Relaxed surfaces of NiGeSb (Pbca)

Miller indices refer to the conventional cell with roughly a = 6.2 Å, b = 6.3 Å, c = 11.0 Å. A slab's termination, or an adsorbate's site, needn't be the most stable one. Unless it was free, the lattice is the bulk crystal's, which may come from another functional.

A (010) slab (16 Ge, 16 Ni and 16 Sb atoms), relaxed in r2SCAN:
48
Lattice="6.21 0 0 0 10.9402 0 0 0 26.6657" pbc="T T F"
Ge 4.936 5.981 7.663
Ge 1.831 10.429 7.663
Sb 2.486 7.387 8.273
Sb 5.591 9.023 8.273
Sb 0.182 2.127 8.611
Sb 3.287 3.343 8.611
Ni 0.189 6.789 9.351
Ni 3.294 9.621 9.351
Ni 2.324 1.078 9.477
Ni 5.429 4.392 9.477
Ge 4.527 0.557 9.837
Ge 1.422 4.913 9.837
Ge 4.217 6.378 10.274
Ge 1.112 10.032 10.274
Ni 0.193 1.152 11.113
Ni 3.298 4.318 11.113
Sb 0.905 7.42 11.718
Sb 4.01 8.99 11.718
Sb 2.552 1.986 11.838
Sb 5.657 3.484 11.838
Ni 3.262 6.654 12.466
Ni 0.157 9.756 12.466
Ge 5.359 0.796 13.202
Ge 2.254 4.674 13.202
Ge 5.359 6.266 13.464
Ge 2.254 10.144 13.464
Ni 3.262 1.184 14.2
Ni 0.157 4.286 14.2
Sb 2.552 7.456 14.828
Sb 5.657 8.954 14.828
Sb 0.905 1.95 14.948
Sb 4.01 3.52 14.948
Ni 0.193 6.622 15.553
Ni 3.298 9.789 15.553
Ge 4.217 0.908 16.392
Ge 1.112 4.562 16.392
Ge 4.527 6.027 16.829
Ge 1.422 10.383 16.829
Ni 2.324 6.548 17.188
Ni 5.429 9.862 17.188
Ni 0.189 1.319 17.315
Ni 3.294 4.151 17.315
Sb 0.182 7.597 18.054
Sb 3.287 8.813 18.054
Sb 2.486 1.917 18.393
Sb 5.591 3.553 18.393
Ge 4.936 0.511 19.002
Ge 1.831 4.959 19.002

A (001) slab (8 Ge, 8 Ni and 8 Sb atoms), relaxed in r2SCAN:
24
Lattice="6.21 0 0 0 6.3073 0 0 0 23.5868" pbc="T T F"
Sb 2.267 0.272 7.135
Sb 0.838 3.426 7.135
Ni 3.109 2.507 7.958
Ni 6.206 5.661 7.958
Ge 5.294 1.53 8.132
Ge 4.021 4.684 8.132
Ge 2.103 1.569 9.809
Ge 1.002 4.723 9.809
Ni 6.18 0.615 10.235
Ni 3.135 3.769 10.235
Sb 5.483 2.968 10.976
Sb 3.832 6.122 10.976
Sb 2.378 2.968 12.611
Sb 0.727 6.122 12.611
Ni 3.075 0.615 13.351
Ni 0.03 3.769 13.351
Ge 5.208 1.569 13.777
Ge 4.107 4.723 13.777
Ge 2.189 1.53 15.455
Ge 0.916 4.684 15.455
Ni 0.004 2.507 15.628
Ni 3.101 5.661 15.628
Sb 5.372 0.272 16.452
Sb 3.943 3.426 16.452

A (011) slab (16 Ge, 16 Ni and 16 Sb atoms), relaxed in r2SCAN:
48
Lattice="6.21 0 0 0 12.6281 0 0 0 25.2029" pbc="T T F"
Sb 5.524 3 7.785
Sb 5.978 9.408 7.993
Ge 4.655 5.995 8.305
Ge 4.715 0.114 8.472
Ni 3.32 4.068 8.496
Ge 1.727 11.289 8.533
Sb 2.307 1.729 8.604
Ni 3.847 10.526 8.704
Ge 1.115 4.895 8.834
Ni 0.363 7.138 8.927
Sb 2.771 8.17 8.925
Ni 0.006 1.374 9.817
Ni 6.089 11.32 9.937
Ge 5.268 7.786 10.745
Ge 4.019 1.55 10.803
Sb 3.853 4.614 10.83
Ni 6.194 5.603 10.991
Sb 3.809 11.003 11.104
Ge 0.969 0.077 11.522
Sb 0.735 3.176 11.483
Ni 3.143 8.591 11.46
Ge 2.058 6.533 11.59
Sb 0.762 9.648 11.76
Ni 3.089 0.25 12.614
Ni 3.121 2.873 12.589
Sb 5.449 6.103 13.443
Ge 4.152 9.218 13.613
Ge 5.241 3.047 13.681
Ni 3.067 7.161 13.743
Sb 5.475 12.575 13.72
Sb 2.401 4.748 14.099
Ni 0.016 10.148 14.212
Ge 2.191 1.574 14.399
Sb 2.357 11.137 14.373
Ge 0.942 7.966 14.458
Ni 0.121 4.432 15.266
Ni 6.204 1.75 15.386
Sb 3.439 7.581 16.278
Ni 5.847 8.613 16.276
Ge 5.095 10.856 16.369
Ni 2.363 5.225 16.499
Sb 3.903 1.394 16.599
Ge 1.495 3.009 16.731
Ge 4.483 4.462 16.67
Ni 2.89 11.684 16.707
Ge 1.555 9.756 16.898
Sb 0.232 6.343 17.21
Sb 0.686 0.124 17.417

A (100) slab (16 Ge, 16 Ni and 16 Sb atoms), relaxed in r2SCAN:
48
Lattice="6.3073 0 0 0 10.9402 0 0 0 25.5781" pbc="T T F"
Ge 1.664 4.873 7.341
Ge 1.49 10.343 7.341
Sb 2.867 2.12 7.488
Sb 0.287 7.59 7.488
Ni 0.618 1.237 8.352
Ni 3.677 4.361 8.393
Ni 2.536 6.707 8.352
Ni 5.784 9.831 8.393
Sb 6.077 3.606 8.789
Sb 3.384 9.076 8.789
Ge 4.712 0.85 9.064
Ge 4.749 6.32 9.064
Ge 1.711 0.666 10.277
Ge 1.443 6.136 10.277
Sb 2.966 3.425 10.588
Sb 0.188 8.895 10.588
Ni 0.606 4.183 11.24
Ni 2.548 9.653 11.24
Ni 3.807 1.099 11.282
Ni 5.654 6.569 11.282
Sb 6.166 1.815 11.928
Sb 3.295 7.285 11.928
Ge 4.792 4.587 12.219
Ge 4.669 10.057 12.219
Ge 1.638 4.587 13.359
Ge 1.515 10.057 13.359
Sb 3.012 1.815 13.65
Sb 0.141 7.285 13.65
Ni 0.654 1.099 14.297
Ni 3.759 4.183 14.338
Ni 2.5 6.569 14.297
Ni 5.702 9.653 14.338
Sb 6.119 3.425 14.99
Sb 3.342 8.895 14.99
Ge 4.864 0.666 15.301
Ge 4.597 6.136 15.301
Ge 1.558 0.85 16.514
Ge 1.595 6.32 16.514
Sb 2.924 3.606 16.789
Sb 0.23 9.076 16.789
Ni 3.771 1.237 17.226
Ni 0.523 4.361 17.185
Ni 5.69 6.707 17.226
Ni 2.63 9.831 17.185
Sb 6.02 2.12 18.09
Sb 3.441 7.59 18.09
Ge 4.818 4.873 18.237
Ge 4.643 10.343 18.237
